Relaxed structures from a DFT study of the gas-phase protolysis MoCl4 + HCOOH → Mo(HCOO)Cl3 + HCl

They can include metastable forms and fragments. Learned potentials proposed many of the starting structures.

A free molecule (1 C, 3 Cl, 1 H, 1 Mo and 2 O atoms, triplet), relaxed in ωB97X-D3(BJ):
8
pbc="F F F"
Mo 0.402 -0.74 -0.342
Cl 0.092 -2.952 -0.083
Cl 0.066 -0.5 -2.531
Cl 2.508 -0.498 0.339
O 0.132 1.526 -0.112
C -0.78 1.23 0.665
H -1.403 1.971 1.195
O -1.018 -0.038 0.868

A free molecule (1 C, 3 Cl, 1 H, 1 Mo and 2 O atoms, singlet), relaxed in ωB97X-D3(BJ):
8
pbc="F F F"
Mo 0.493 -0.11 -0.757
Cl 0.581 1.954 -1.584
Cl 0.245 -1.319 -2.632
Cl 2.398 -0.928 0.051
O -1.164 -0.616 0.229
C -0.947 0.12 1.284
H -1.691 0.101 2.099
O 0.084 0.799 1.309

The reactants' complex (1 C, 4 Cl, 2 H, 1 Mo and 2 O atoms, triplet), relaxed in ωB97X-D3(BJ):
10
pbc="F F F"
Mo -0.189 1.418 -0.251
Cl 2.01 1.794 -0.363
Cl -1.065 0.666 1.72
Cl -1.366 1.147 -2.129
Cl -0.797 3.562 0.13
O 0.443 -0.692 -0.681
C 0.465 -1.801 -0.168
H 0.913 -2.661 -0.695
O -0.009 -2.118 1.007
H -0.404 -1.314 1.428
